Relaxed structures from a DFT study of these cases:
- Ir in place of one Co atom 0.7 Å below the Si-terminated CoSi2(111) surface
- Ir in place of one Co atom 3.8 Å below the Si-terminated CoSi2(111) surface

They can include metastable forms, forms that only their symmetry keeps from distorting, and reference structures, such as a clean host or a free molecule. Many lattices were held, and may come from another functional. Learned potentials proposed many of the starting structures, and made any amorphous part.

A slab (15 Co, 1 Ir and 32 Si atoms), relaxed in rev-vdW-DF2 with the first 12 atoms held:
48
Lattice="7.5604 0 0 -3.7802 6.5475 0 0 0 24.3" pbc="T T F"
Si 0 2.183 5.5
Si 3.78 2.183 5.5
Si -1.89 5.456 5.5
Si 1.89 5.456 5.5
Co 1.89 1.091 6.272
Co 5.67 1.091 6.272
Co 0 4.365 6.272
Co 3.78 4.365 6.272
Si 0 0 7.043
Si 3.78 0 7.043
Si -1.89 3.274 7.043
Si 1.89 3.274 7.043
Si 1.89 1.091 8.566
Si 5.671 1.091 8.569
Si 0 4.365 8.566
Si 3.781 4.365 8.566
Co 0.001 0 9.36
Co 3.78 0 9.36
Co -1.89 3.274 9.36
Co 1.891 3.274 9.36
Si 0.001 2.183 10.129
Si 3.781 2.183 10.129
Si -1.89 5.456 10.121
Si 1.891 5.456 10.129
Si -0.002 0.002 11.671
Si 3.784 0.002 11.671
Si -1.889 3.271 11.671
Si 1.892 3.274 11.672
Co 0 2.182 12.445
Co 3.784 2.181 12.446
Co -1.889 5.457 12.436
Co 1.891 5.459 12.445
Si 1.892 1.086 13.236
Si 5.672 1.091 13.23
Si -0.004 4.368 13.236
Si 3.786 4.368 13.237
Si 0.07 2.224 14.732
Si 3.714 2.222 14.734
Si 1.891 5.378 14.733
Si -1.889 5.457 14.741
Co 1.892 1.093 15.563
Co 0 4.366 15.562
Co 3.781 4.366 15.563
Ir 5.674 1.092 15.697
Si 1.89 3.275 16.27
Si -1.889 3.413 16.354
Si -3.658 6.479 16.355
Si -0.118 6.48 16.353

A slab (15 Co, 1 Ir and 32 Si atoms), relaxed in rev-vdW-DF2 with the first 12 atoms held:
48
Lattice="7.5604 0 0 -3.7802 6.5475 0 0 0 24.3" pbc="T T F"
Si 0 2.183 5.5
Si 3.78 2.183 5.5
Si -1.89 5.456 5.5
Si 1.89 5.456 5.5
Co 1.89 1.091 6.272
Co 5.67 1.091 6.272
Co 0 4.365 6.272
Co 3.78 4.365 6.272
Si 0 0 7.043
Si 3.78 0 7.043
Si -1.89 3.274 7.043
Si 1.89 3.274 7.043
Si 1.89 1.092 8.562
Si 5.67 1.098 8.565
Si -0.006 4.362 8.565
Si 3.786 4.362 8.565
Co 0.009 0.005 9.362
Co 3.771 0.005 9.362
Co -1.89 3.274 9.381
Co 1.89 3.264 9.362
Si 1.89 5.456 10.022
Si -0.005 2.186 10.154
Si 3.785 2.186 10.154
Si -1.89 5.451 10.153
Si 0.096 0.056 11.658
Si 3.686 0.056 11.657
Si 1.89 3.166 11.658
Si -1.89 3.275 11.69
Co -0.001 2.185 12.491
Co 3.781 2.184 12.491
Co -1.889 5.456 12.491
Ir 1.892 5.459 12.484
Si 1.89 1.093 13.313
Si -0.091 4.313 13.35
Si 5.67 1.2 13.351
Si 3.873 4.313 13.35
Si 0.007 2.18 14.837
Si 3.774 2.18 14.837
Si -1.889 5.465 14.837
Si 1.891 5.458 14.961
Co 1.891 1.092 15.616
Co 5.671 1.105 15.636
Co -0.009 4.36 15.635
Co 3.792 4.36 15.636
Si 0.006 0.004 16.324
Si 3.777 0.004 16.323
Si -1.889 3.276 16.327
Si 1.891 3.27 16.324
